Relaxed structures: Pm-3m YZn(100) on Fm-3m ThN(100)

1 cell of YZn(100) on 1 of ThN(100), with [001] along [011]; the film is strained by +2.7% and +2.7% in the plane and −2.4% along its normal. The learned potential PET-MAD placed the film on the substrate, for up to three pairs of terminations. DFT then relaxed up to 6 Å on each side of the interface, with the rest of the substrate held and the rest of the film rigid, and the same atoms of each slab alone.

The interface (5 N, 5 Th, 4 Y and 4 Zn atoms), relaxed in r2SCAN+rVV10:
18
Lattice="3.649 0 0 0 3.649 0 0 0 38.4" pbc="T T F"
Th 0.003 3.646 7.024
N 1.83 1.828 7.092
N 0.003 0.001 9.402
Th 1.827 1.822 9.543
Th 0 0 12.047
N 1.825 1.825 12.047
N 0.001 0 14.574
Th 1.826 1.824 14.621
Th 0.003 0 17.104
N 1.828 1.825 17.197
Y 1.829 1.825 19.563
Zn 0.006 0 21.168
Y 1.832 1.825 22.951
Zn 0.008 0 24.672
Y 1.832 1.825 26.405
Zn 0.01 0.002 28.112
Y 1.829 1.82 29.88
Zn 0.007 3.646 31.393

The strained slab of Pm-3m YZn(100) alone (4 Y and 4 Zn atoms), relaxed in r2SCAN+rVV10:
8
Lattice="3.649 0 0 0 3.649 0 0 0 25.6" pbc="T T F"
Y 1.841 1.824 6.927
Zn 0.017 3.648 8.48
Y 1.84 1.824 10.275
Zn 0.016 0.001 11.987
Y 1.84 1.825 13.72
Zn 0.018 0.002 15.427
Y 1.837 1.821 17.195
Zn 0.015 3.646 18.708

The interface (5 N, 5 Th, 4 Y and 4 Zn atoms), relaxed in r2SCAN+rVV10:
18
Lattice="3.649 0 0 0 3.649 0 0 0 38.4" pbc="T T F"
N 1.83 1.828 7.231
Th 0.003 3.646 7.162
N 0.003 0.001 9.54
Th 1.827 1.822 9.682
Th 0 0 12.185
N 1.825 1.825 12.185
Th 1.824 1.825 14.701
N 3.649 0 14.901
N 1.824 1.825 17.146
Th 0 0 17.389
Zn 1.824 1.825 19.358
Y 3.649 0 21.05
Zn 1.824 1.825 22.834
Y 3.648 0 24.508
Zn 1.824 1.825 26.241
Y 3.648 0.001 27.959
Zn 1.823 1.825 29.764
Y 3.646 3.646 31.328

The strained slab of Pm-3m YZn(100) alone (4 Y and 4 Zn atoms), relaxed in r2SCAN+rVV10:
8
Lattice="3.649 0 0 0 3.649 0 0 0 25.6" pbc="T T F"
Zn 1.821 1.819 6.817
Y 3.645 3.642 8.373
Zn 1.822 1.821 10.181
Y 3.646 3.647 11.888
Zn 1.821 1.823 13.621
Y 3.646 3.648 15.339
Zn 1.821 1.823 17.144
Y 3.644 3.644 18.708
